Relaxed structures from a DFT study of MeSO3H adsorbed on bare Mo(110)

They can include metastable forms and reference structures, such as a clean host or a free molecule. Learned potentials proposed many of the starting structures, and made any amorphous part.

A slab (CH4Mo64O3S), relaxed in r2SCAN+rVV10 with the first 32 atoms held:
73
Lattice="10.8912 0 0 -3.6304 10.2683 0 0 0 28" pbc="T T F"
Mo 0.908 1.284 5
Mo 3.63 1.284 5
Mo 6.353 1.284 5
Mo 9.076 1.284 5
Mo 0 3.851 5
Mo 2.723 3.851 5
Mo 5.446 3.851 5
Mo 8.168 3.851 5
Mo -0.908 6.418 5
Mo 1.815 6.418 5
Mo 4.538 6.418 5
Mo 7.261 6.418 5
Mo -1.815 8.985 5
Mo 0.908 8.985 5
Mo 3.63 8.985 5
Mo 6.353 8.985 5
Mo 0 0 7.223
Mo 2.723 0 7.223
Mo 5.446 0 7.223
Mo 8.168 0 7.223
Mo -0.908 2.567 7.223
Mo 1.815 2.567 7.223
Mo 4.538 2.567 7.223
Mo 7.261 2.567 7.223
Mo -1.815 5.134 7.223
Mo 0.908 5.134 7.223
Mo 3.63 5.134 7.223
Mo 6.353 5.134 7.223
Mo -2.723 7.701 7.223
Mo 0 7.701 7.223
Mo 2.723 7.701 7.223
Mo 5.446 7.701 7.223
Mo 3.633 1.283 9.438
Mo 6.356 1.285 9.447
Mo 8.171 3.848 9.447
Mo -1.819 8.985 9.447
Mo 0.916 8.979 9.443
Mo 3.631 8.995 9.445
Mo 0.908 1.28 9.461
Mo 9.076 1.284 9.459
Mo -0.008 3.853 9.453
Mo 2.713 3.853 9.459
Mo 5.444 3.859 9.451
Mo -0.903 6.407 9.451
Mo 1.822 6.414 9.479
Mo 4.524 6.426 9.474
Mo 7.26 6.412 9.453
Mo 6.353 8.988 9.453
Mo 1.807 2.52 11.549
Mo 5.44 0.009 11.571
Mo 8.185 0.014 11.58
Mo -0.91 2.571 11.589
Mo 4.54 2.555 11.575
Mo 7.252 2.577 11.583
Mo -1.798 5.131 11.59
Mo 6.361 5.122 11.594
Mo 0.894 5.173 11.646
Mo -2.715 7.691 11.581
Mo -0.031 7.709 11.564
Mo 5.447 7.72 11.59
Mo -0.9 10.258 11.586
Mo 7.244 10.257 11.587
Mo 3.619 5.049 11.65
Mo 2.675 7.779 11.666
H 5.066 6.031 12.674
O 2.255 5.117 13.475
O 2.755 7.486 13.818
S 2.493 6.206 14.527
H 0.183 6.648 14.592
C 0.94 6.384 15.333
O 3.497 5.829 15.464
H 0.703 5.434 15.808
H 1.055 7.172 16.074

A slab (CH4Mo64O3S), relaxed in r2SCAN+rVV10 with the first 32 atoms held:
73
Lattice="10.8912 0 0 -3.6304 10.2683 0 0 0 28" pbc="T T F"
Mo 0.908 1.284 5
Mo 3.63 1.284 5
Mo 6.353 1.284 5
Mo 9.076 1.284 5
Mo 0 3.851 5
Mo 2.723 3.851 5
Mo 5.446 3.851 5
Mo 8.168 3.851 5
Mo -0.908 6.418 5
Mo 1.815 6.418 5
Mo 4.538 6.418 5
Mo 7.261 6.418 5
Mo -1.815 8.985 5
Mo 0.908 8.985 5
Mo 3.63 8.985 5
Mo 6.353 8.985 5
Mo 0 0 7.223
Mo 2.723 0 7.223
Mo 5.446 0 7.223
Mo 8.168 0 7.223
Mo -0.908 2.567 7.223
Mo 1.815 2.567 7.223
Mo 4.538 2.567 7.223
Mo 7.261 2.567 7.223
Mo -1.815 5.134 7.223
Mo 0.908 5.134 7.223
Mo 3.63 5.134 7.223
Mo 6.353 5.134 7.223
Mo -2.723 7.701 7.223
Mo 0 7.701 7.223
Mo 2.723 7.701 7.223
Mo 5.446 7.701 7.223
Mo 0.921 1.277 9.427
Mo 6.335 1.281 9.437
Mo -0.899 6.422 9.441
Mo 1.811 6.417 9.449
Mo 4.543 6.412 9.444
Mo 6.35 8.989 9.436
Mo 3.634 1.284 9.458
Mo 9.07 1.289 9.455
Mo 5.439 3.849 9.46
Mo -0.018 3.861 9.475
Mo 2.72 3.853 9.453
Mo 8.148 3.855 9.479
Mo 7.272 6.403 9.477
Mo -1.814 8.987 9.454
Mo 0.907 8.983 9.459
Mo 3.626 8.991 9.45
Mo -2.71 7.746 11.54
Mo 2.72 0.008 11.583
Mo 5.439 0.016 11.588
Mo 10.878 0.015 11.585
Mo -0.819 2.495 11.611
Mo 1.811 2.568 11.584
Mo 4.563 2.558 11.585
Mo 7.251 2.582 11.628
Mo 3.619 5.133 11.584
Mo 0.894 5.153 11.598
Mo 0.017 7.694 11.59
Mo 2.708 7.707 11.585
Mo 5.434 7.732 11.569
Mo 4.534 10.252 11.563
Mo 6.24 5.229 11.7
Mo -1.775 5.147 11.77
O 8.721 3.293 12.853
O 6.67 5.269 13.845
S 8.14 5.651 13.903
H 7.687 7.929 14.313
H 8.927 3.872 14.594
C 8.191 7.139 14.876
O 8.749 4.717 15.071
H -1.656 7.392 15.051
H 7.661 6.917 15.802

A slab (CH4Mo64O3S), relaxed in r2SCAN+rVV10 with the first 32 atoms held:
73
Lattice="10.8912 0 0 -3.6304 10.2683 0 0 0 28" pbc="T T F"
Mo 0.908 1.284 5
Mo 3.63 1.284 5
Mo 6.353 1.284 5
Mo 9.076 1.284 5
Mo 0 3.851 5
Mo 2.723 3.851 5
Mo 5.446 3.851 5
Mo 8.168 3.851 5
Mo -0.908 6.418 5
Mo 1.815 6.418 5
Mo 4.538 6.418 5
Mo 7.261 6.418 5
Mo -1.815 8.985 5
Mo 0.908 8.985 5
Mo 3.63 8.985 5
Mo 6.353 8.985 5
Mo 0 0 7.223
Mo 2.723 0 7.223
Mo 5.446 0 7.223
Mo 8.168 0 7.223
Mo -0.908 2.567 7.223
Mo 1.815 2.567 7.223
Mo 4.538 2.567 7.223
Mo 7.261 2.567 7.223
Mo -1.815 5.134 7.223
Mo 0.908 5.134 7.223
Mo 3.63 5.134 7.223
Mo 6.353 5.134 7.223
Mo -2.723 7.701 7.223
Mo 0 7.701 7.223
Mo 2.723 7.701 7.223
Mo 5.446 7.701 7.223
Mo 3.629 1.284 9.444
Mo -0.007 3.844 9.438
Mo 8.173 3.846 9.442
Mo 7.261 6.416 9.444
Mo -1.816 8.986 9.444
Mo 3.632 8.994 9.445
Mo 6.352 8.992 9.448
Mo 0.91 1.285 9.458
Mo 6.353 1.283 9.452
Mo 9.076 1.283 9.459
Mo 2.71 3.86 9.467
Mo 5.437 3.859 9.453
Mo -0.896 6.408 9.451
Mo 1.83 6.409 9.48
Mo 4.525 6.424 9.472
Mo 0.918 8.976 9.455
Mo 2.723 0.003 11.587
Mo 5.446 0.011 11.575
Mo 8.174 0.005 11.59
Mo 1.804 2.551 11.565
Mo 4.539 2.557 11.577
Mo 7.256 2.568 11.587
Mo 9.973 2.553 11.58
Mo 0.886 5.137 11.648
Mo 6.394 5.126 11.578
Mo 9.059 5.129 11.566
Mo -2.713 7.694 11.576
Mo -0.047 7.729 11.56
Mo 5.446 7.741 11.586
Mo 7.254 10.261 11.585
Mo 3.664 5.07 11.702
Mo 2.678 7.733 11.664
H 5.208 6.119 12.659
O 0.948 5.497 13.847
O 3.362 5.162 13.941
O 2.472 7.443 13.866
S 2.245 6.047 14.302
C 2.167 6.096 16.053
H 1.337 6.741 16.332
H 2.01 5.08 16.407
H 3.111 6.497 16.415

A slab (CH4Mo64O3S), relaxed in r2SCAN+rVV10 with the first 32 atoms held:
73
Lattice="10.8912 0 0 -3.6304 10.2683 0 0 0 28" pbc="T T F"
Mo 0.908 1.284 5
Mo 3.63 1.284 5
Mo 6.353 1.284 5
Mo 9.076 1.284 5
Mo 0 3.851 5
Mo 2.723 3.851 5
Mo 5.446 3.851 5
Mo 8.168 3.851 5
Mo -0.908 6.418 5
Mo 1.815 6.418 5
Mo 4.538 6.418 5
Mo 7.261 6.418 5
Mo -1.815 8.985 5
Mo 0.908 8.985 5
Mo 3.63 8.985 5
Mo 6.353 8.985 5
Mo 0 0 7.223
Mo 2.723 0 7.223
Mo 5.446 0 7.223
Mo 8.168 0 7.223
Mo -0.908 2.567 7.223
Mo 1.815 2.567 7.223
Mo 4.538 2.567 7.223
Mo 7.261 2.567 7.223
Mo -1.815 5.134 7.223
Mo 0.908 5.134 7.223
Mo 3.63 5.134 7.223
Mo 6.353 5.134 7.223
Mo -2.723 7.701 7.223
Mo 0 7.701 7.223
Mo 2.723 7.701 7.223
Mo 5.446 7.701 7.223
Mo 3.63 1.283 9.442
Mo 2.706 3.846 9.441
Mo 5.451 3.847 9.443
Mo -1.817 8.986 9.445
Mo 0.905 1.282 9.454
Mo 6.352 1.284 9.458
Mo 9.076 1.284 9.461
Mo -0.001 3.852 9.452
Mo 8.167 3.853 9.46
Mo -0.898 6.409 9.465
Mo 1.815 6.417 9.461
Mo 4.532 6.426 9.454
Mo 7.26 6.418 9.451
Mo 0.916 8.98 9.458
Mo 3.633 8.982 9.452
Mo 6.356 8.987 9.452
Mo 3.663 5.11 11.529
Mo 2.72 0.005 11.585
Mo 5.441 0.025 11.568
Mo 8.176 0.006 11.589
Mo 1.82 2.561 11.566
Mo 4.542 2.571 11.591
Mo 7.26 2.573 11.592
Mo 9.979 2.56 11.591
Mo 6.349 5.136 11.606
Mo 9.07 5.126 11.583
Mo -0.035 7.726 11.551
Mo 5.441 7.694 11.594
Mo 8.157 7.698 11.592
Mo 7.259 10.258 11.587
Mo 0.925 5.144 11.678
Mo 2.728 7.696 11.662
H 4.117 5.882 13.853
O 2.241 7.656 13.933
O 1.202 5.399 13.996
S 2.151 6.344 14.565
O 3.568 5.733 14.719
C 1.703 6.571 16.241
H 0.695 6.983 16.233
H 1.721 5.6 16.729
H 2.409 7.263 16.693

A slab (CH4Mo64O3S), relaxed in r2SCAN+rVV10 with the first 32 atoms held:
73
Lattice="10.8912 0 0 -3.6304 10.2683 0 0 0 28" pbc="T T F"
Mo 0.908 1.284 5
Mo 3.63 1.284 5
Mo 6.353 1.284 5
Mo 9.076 1.284 5
Mo 0 3.851 5
Mo 2.723 3.851 5
Mo 5.446 3.851 5
Mo 8.168 3.851 5
Mo -0.908 6.418 5
Mo 1.815 6.418 5
Mo 4.538 6.418 5
Mo 7.261 6.418 5
Mo -1.815 8.985 5
Mo 0.908 8.985 5
Mo 3.63 8.985 5
Mo 6.353 8.985 5
Mo 0 0 7.223
Mo 2.723 0 7.223
Mo 5.446 0 7.223
Mo 8.168 0 7.223
Mo -0.908 2.567 7.223
Mo 1.815 2.567 7.223
Mo 4.538 2.567 7.223
Mo 7.261 2.567 7.223
Mo -1.815 5.134 7.223
Mo 0.908 5.134 7.223
Mo 3.63 5.134 7.223
Mo 6.353 5.134 7.223
Mo -2.723 7.701 7.223
Mo 0 7.701 7.223
Mo 2.723 7.701 7.223
Mo 5.446 7.701 7.223
Mo 9.077 1.285 9.449
Mo -0.002 3.85 9.449
Mo 2.716 3.847 9.444
Mo 6.355 8.99 9.447
Mo 0.907 1.282 9.453
Mo 3.633 1.285 9.456
Mo 6.355 1.282 9.457
Mo 5.446 3.853 9.451
Mo 8.153 3.862 9.464
Mo -0.905 6.416 9.457
Mo 1.814 6.419 9.451
Mo 4.554 6.408 9.458
Mo 7.259 6.417 9.454
Mo -1.816 8.981 9.458
Mo 0.908 8.984 9.458
Mo 3.63 8.984 9.451
Mo 2.724 0.003 11.592
Mo 10.888 0.004 11.584
Mo 7.26 2.55 11.568
Mo -0.904 2.564 11.584
Mo 1.815 2.574 11.585
Mo 4.526 2.554 11.577
Mo -1.798 5.139 11.57
Mo 0.914 5.137 11.59
Mo 3.62 5.128 11.564
Mo -2.714 7.718 11.577
Mo 0.009 7.706 11.591
Mo 2.727 7.695 11.596
Mo 5.448 7.711 11.57
Mo 1.816 10.261 11.593
Mo 4.536 10.264 11.587
Mo 6.343 5.135 11.713
H 4.434 6.491 13.807
O 6.515 5.09 13.91
H 4.133 3.722 14.519
O 4.684 6.472 14.796
S 5.718 5.349 15.114
C 4.732 3.925 15.411
H 5.412 3.099 15.615
H 4.098 4.131 16.271
O 6.435 5.709 16.285

A slab (CH4Mo64O3S), relaxed in r2SCAN+rVV10 with the first 32 atoms held:
73
Lattice="10.8912 0 0 -3.6304 10.2683 0 0 0 28" pbc="T T F"
Mo 0.908 1.284 5
Mo 3.63 1.284 5
Mo 6.353 1.284 5
Mo 9.076 1.284 5
Mo 0 3.851 5
Mo 2.723 3.851 5
Mo 5.446 3.851 5
Mo 8.168 3.851 5
Mo -0.908 6.418 5
Mo 1.815 6.418 5
Mo 4.538 6.418 5
Mo 7.261 6.418 5
Mo -1.815 8.985 5
Mo 0.908 8.985 5
Mo 3.63 8.985 5
Mo 6.353 8.985 5
Mo 0 0 7.223
Mo 2.723 0 7.223
Mo 5.446 0 7.223
Mo 8.168 0 7.223
Mo -0.908 2.567 7.223
Mo 1.815 2.567 7.223
Mo 4.538 2.567 7.223
Mo 7.261 2.567 7.223
Mo -1.815 5.134 7.223
Mo 0.908 5.134 7.223
Mo 3.63 5.134 7.223
Mo 6.353 5.134 7.223
Mo -2.723 7.701 7.223
Mo 0 7.701 7.223
Mo 2.723 7.701 7.223
Mo 5.446 7.701 7.223
Mo 0.913 1.29 9.444
Mo 3.635 1.262 9.437
Mo 9.082 1.285 9.447
Mo 5.429 3.818 9.428
Mo 8.142 3.849 9.449
Mo 1.814 6.413 9.437
Mo -1.807 9.002 9.416
Mo 6.347 1.272 9.459
Mo -0.013 3.873 9.463
Mo 2.715 3.852 9.455
Mo -0.917 6.417 9.473
Mo 4.554 6.396 9.482
Mo 7.267 6.413 9.47
Mo 0.911 8.982 9.46
Mo 3.644 8.976 9.459
Mo 6.373 8.982 9.456
Mo 1.787 2.568 11.55
Mo 0.035 7.775 11.533
Mo 2.751 0.027 11.569
Mo 5.459 0.035 11.59
Mo 7.345 2.504 11.566
Mo 9.986 2.541 11.566
Mo 4.571 2.584 11.635
Mo 3.534 5.183 11.622
Mo 2.738 7.696 11.597
Mo -2.689 7.751 11.65
Mo -3.604 10.25 11.562
Mo 4.541 10.253 11.608
Mo 0.932 5.104 11.673
Mo 6.396 5.084 11.695
Mo 9.062 5.112 11.664
Mo 5.399 7.741 11.674
O 4.832 4.176 12.815
O -0.453 5.31 13.266
S 6.522 6.689 13.477
O 8.008 7.244 13.708
H -0.598 6.07 13.846
H 4.993 5.909 15.08
C 5.949 6.424 15.166
H 6.685 5.802 15.673
H 5.839 7.392 15.652

A slab (CH4Mo64O3S), relaxed in rev-vdW-DF2 with the first 32 atoms held:
73
Lattice="10.9054 0 0 -3.6351 10.2817 0 0 0 28.0364" pbc="T T F"
Mo 0.909 1.286 5.007
Mo 3.635 1.286 5.007
Mo 6.361 1.286 5.007
Mo 9.088 1.286 5.007
Mo 0 3.856 5.007
Mo 2.727 3.856 5.007
Mo 5.453 3.856 5.007
Mo 8.179 3.856 5.007
Mo -0.909 6.426 5.007
Mo 1.817 6.426 5.007
Mo 4.544 6.426 5.007
Mo 7.27 6.426 5.007
Mo -1.817 8.997 5.007
Mo 0.909 8.997 5.007
Mo 3.635 8.997 5.007
Mo 6.361 8.997 5.007
Mo 0 0 7.232
Mo 2.727 0 7.232
Mo 5.453 0 7.232
Mo 8.179 0 7.232
Mo -0.909 2.57 7.232
Mo 1.817 2.57 7.232
Mo 4.544 2.57 7.232
Mo 7.27 2.57 7.232
Mo -1.817 5.141 7.232
Mo 0.909 5.141 7.232
Mo 3.635 5.141 7.232
Mo 6.361 5.141 7.232
Mo -2.727 7.711 7.232
Mo 0 7.711 7.232
Mo 2.727 7.711 7.232
Mo 5.453 7.711 7.232
Mo 2.708 3.85 9.45
Mo 0.906 1.282 9.465
Mo 3.635 1.285 9.454
Mo 6.361 1.286 9.467
Mo 9.088 1.287 9.471
Mo 0.001 3.86 9.464
Mo 5.459 3.852 9.454
Mo 8.178 3.858 9.47
Mo -0.899 6.416 9.475
Mo 1.817 6.426 9.472
Mo 4.539 6.437 9.462
Mo 7.271 6.426 9.461
Mo -1.819 8.998 9.456
Mo 0.92 8.992 9.469
Mo 3.636 8.993 9.462
Mo 6.364 9 9.463
Mo 3.668 5.118 11.534
Mo 2.724 0.005 11.598
Mo 5.452 0.022 11.583
Mo 8.187 0.008 11.602
Mo 1.82 2.566 11.579
Mo 4.549 2.574 11.606
Mo 7.268 2.577 11.605
Mo 9.993 2.565 11.605
Mo 6.355 5.141 11.622
Mo 9.082 5.133 11.595
Mo -0.033 7.733 11.562
Mo 5.45 7.705 11.601
Mo 8.169 7.709 11.604
Mo 7.27 10.274 11.601
Mo 0.929 5.154 11.696
Mo 2.731 7.706 11.679
H 4.154 5.704 13.894
O 1.21 5.401 14.023
O 2.347 7.642 13.966
S 2.202 6.32 14.599
O 3.608 5.646 14.783
C 1.75 6.574 16.286
H 0.753 7.031 16.267
H 2.488 7.244 16.74
H 1.726 5.598 16.782

A slab (CH4Mo64O3S), relaxed in vdW-DF2 with the first 32 atoms held:
73
Lattice="11.1831 0 0 -3.7277 10.5435 0 0 0 28.7504" pbc="T T F"
Mo 0.932 1.318 5.134
Mo 3.727 1.318 5.134
Mo 6.523 1.318 5.134
Mo 9.319 1.318 5.134
Mo 0 3.954 5.134
Mo 2.796 3.954 5.134
Mo 5.592 3.954 5.134
Mo 8.387 3.954 5.134
Mo -0.932 6.59 5.134
Mo 1.864 6.59 5.134
Mo 4.66 6.59 5.134
Mo 7.456 6.59 5.134
Mo -1.864 9.226 5.134
Mo 0.932 9.226 5.134
Mo 3.727 9.226 5.134
Mo 6.523 9.226 5.134
Mo 0 0 7.417
Mo 2.796 0 7.417
Mo 5.592 0 7.417
Mo 8.387 0 7.417
Mo -0.932 2.636 7.417
Mo 1.864 2.636 7.417
Mo 4.66 2.636 7.417
Mo 7.456 2.636 7.417
Mo -1.864 5.272 7.417
Mo 0.932 5.272 7.417
Mo 3.727 5.272 7.417
Mo 6.523 5.272 7.417
Mo -2.796 7.907 7.417
Mo 0 7.907 7.417
Mo 2.796 7.907 7.417
Mo 5.592 7.907 7.417
Mo 0.929 1.314 9.709
Mo 3.728 1.317 9.701
Mo 6.521 1.319 9.714
Mo 9.318 1.319 9.716
Mo 5.599 3.949 9.699
Mo 0.004 3.959 9.711
Mo 2.782 3.951 9.701
Mo 8.386 3.955 9.714
Mo -0.924 6.581 9.715
Mo 1.864 6.59 9.72
Mo 4.658 6.604 9.7
Mo 7.456 6.59 9.701
Mo -1.867 9.228 9.7
Mo 0.943 9.221 9.716
Mo 3.724 9.22 9.711
Mo 6.526 9.229 9.71
Mo 3.765 5.245 11.829
Mo 2.795 0.006 11.9
Mo 5.594 0.016 11.886
Mo 8.393 0.009 11.903
Mo 1.867 2.632 11.884
Mo 4.662 2.643 11.916
Mo 7.452 2.638 11.903
Mo 10.245 2.627 11.902
Mo 6.518 5.267 11.915
Mo 9.305 5.264 11.886
Mo -0.034 7.932 11.855
Mo 5.597 7.906 11.883
Mo 8.381 7.907 11.9
Mo -3.725 10.542 11.898
Mo 0.946 5.274 11.977
Mo 2.798 7.893 11.977
O 1.072 5.598 14.455
O 2.543 7.654 14.458
H 3.84 5.146 14.585
S 2.131 6.394 15.104
O 3.417 5.47 15.44
H 0.742 7.393 16.699
C 1.621 6.758 16.787
H 1.384 5.818 17.278
H 2.438 7.28 17.28

A slab (CH4Mo64O3S), relaxed in rev-vdW-DF2 with the first 32 atoms held:
73
Lattice="10.9054 0 0 -3.6351 10.2817 0 0 0 28.0364" pbc="T T F"
Mo 0.909 1.286 5.007
Mo 3.635 1.286 5.007
Mo 6.361 1.286 5.007
Mo 9.088 1.286 5.007
Mo 0 3.856 5.007
Mo 2.727 3.856 5.007
Mo 5.453 3.856 5.007
Mo 8.179 3.856 5.007
Mo -0.909 6.426 5.007
Mo 1.817 6.426 5.007
Mo 4.544 6.426 5.007
Mo 7.27 6.426 5.007
Mo -1.817 8.997 5.007
Mo 0.909 8.997 5.007
Mo 3.635 8.997 5.007
Mo 6.361 8.997 5.007
Mo 0 0 7.232
Mo 2.727 0 7.232
Mo 5.453 0 7.232
Mo 8.179 0 7.232
Mo -0.909 2.57 7.232
Mo 1.817 2.57 7.232
Mo 4.544 2.57 7.232
Mo 7.27 2.57 7.232
Mo -1.817 5.141 7.232
Mo 0.909 5.141 7.232
Mo 3.635 5.141 7.232
Mo 6.361 5.141 7.232
Mo -2.727 7.711 7.232
Mo 0 7.711 7.232
Mo 2.727 7.711 7.232
Mo 5.453 7.711 7.232
Mo 3.642 1.265 9.448
Mo 5.438 3.828 9.444
Mo 1.817 6.422 9.446
Mo -1.809 9.011 9.427
Mo 0.915 1.29 9.456
Mo 6.357 1.276 9.469
Mo 9.094 1.286 9.458
Mo -0.01 3.876 9.473
Mo 2.718 3.858 9.468
Mo 8.153 3.858 9.463
Mo -0.916 6.427 9.48
Mo 4.562 6.404 9.492
Mo 7.276 6.42 9.482
Mo 0.914 8.996 9.467
Mo 3.648 8.988 9.467
Mo 6.383 8.991 9.468
Mo 0.039 7.78 11.542
Mo 2.754 0.033 11.583
Mo 5.468 0.034 11.604
Mo 7.355 2.504 11.579
Mo 10.002 2.532 11.58
Mo 1.796 2.564 11.566
Mo 3.54 5.189 11.63
Mo 2.73 7.708 11.61
Mo -3.608 10.264 11.575
Mo 4.546 10.263 11.624
Mo 4.581 2.586 11.651
Mo 0.921 5.103 11.69
Mo 6.406 5.093 11.723
Mo 9.077 5.126 11.659
Mo -2.681 7.744 11.672
Mo 5.395 7.755 11.673
O 4.833 4.187 12.84
O -0.467 5.206 13.304
S 6.498 6.724 13.508
O 7.982 7.332 13.743
H -0.595 5.986 13.881
H 4.962 5.935 15.125
C 5.908 6.484 15.21
H 6.662 5.893 15.746
H 5.763 7.468 15.672

A slab (CH4Mo64O3S), relaxed in vdW-DF2 with the first 32 atoms held:
73
Lattice="11.1831 0 0 -3.7277 10.5435 0 0 0 28.7504" pbc="T T F"
Mo 0.932 1.318 5.134
Mo 3.727 1.318 5.134
Mo 6.523 1.318 5.134
Mo 9.319 1.318 5.134
Mo 0 3.954 5.134
Mo 2.796 3.954 5.134
Mo 5.592 3.954 5.134
Mo 8.387 3.954 5.134
Mo -0.932 6.59 5.134
Mo 1.864 6.59 5.134
Mo 4.66 6.59 5.134
Mo 7.456 6.59 5.134
Mo -1.864 9.226 5.134
Mo 0.932 9.226 5.134
Mo 3.727 9.226 5.134
Mo 6.523 9.226 5.134
Mo 0 0 7.417
Mo 2.796 0 7.417
Mo 5.592 0 7.417
Mo 8.387 0 7.417
Mo -0.932 2.636 7.417
Mo 1.864 2.636 7.417
Mo 4.66 2.636 7.417
Mo 7.456 2.636 7.417
Mo -1.864 5.272 7.417
Mo 0.932 5.272 7.417
Mo 3.727 5.272 7.417
Mo 6.523 5.272 7.417
Mo -2.796 7.907 7.417
Mo 0 7.907 7.417
Mo 2.796 7.907 7.417
Mo 5.592 7.907 7.417
Mo 0.941 1.321 9.697
Mo 3.738 1.299 9.69
Mo 6.517 1.308 9.711
Mo 9.327 1.318 9.7
Mo 5.58 3.929 9.692
Mo -0.01 3.977 9.718
Mo 2.785 3.957 9.712
Mo 8.361 3.956 9.704
Mo -0.942 6.589 9.729
Mo 1.863 6.587 9.686
Mo 4.677 6.567 9.745
Mo 7.461 6.584 9.741
Mo -1.854 9.241 9.663
Mo 0.936 9.225 9.711
Mo 3.74 9.219 9.709
Mo 6.55 9.214 9.718
Mo 0.033 7.995 11.834
Mo 2.827 0.036 11.88
Mo 5.605 0.042 11.903
Mo 1.842 2.62 11.857
Mo 7.543 2.564 11.871
Mo 10.25 2.584 11.869
Mo 3.599 5.333 11.934
Mo 2.801 7.904 11.91
Mo -3.689 10.521 11.865
Mo 4.661 10.519 11.922
Mo 4.7 2.643 11.953
Mo 0.96 5.226 11.996
Mo 6.597 5.213 12.029
Mo 9.285 5.249 11.957
Mo -2.734 7.952 11.992
Mo 5.505 7.963 11.973
O 4.929 4.295 13.135
O -0.483 5.304 13.631
S 6.615 6.911 13.901
O 8.12 7.564 14.091
H -0.587 6.045 14.253
H 5.099 6.176 15.603
C 6.041 6.72 15.654
H 5.91 7.712 16.081
H 6.799 6.149 16.187
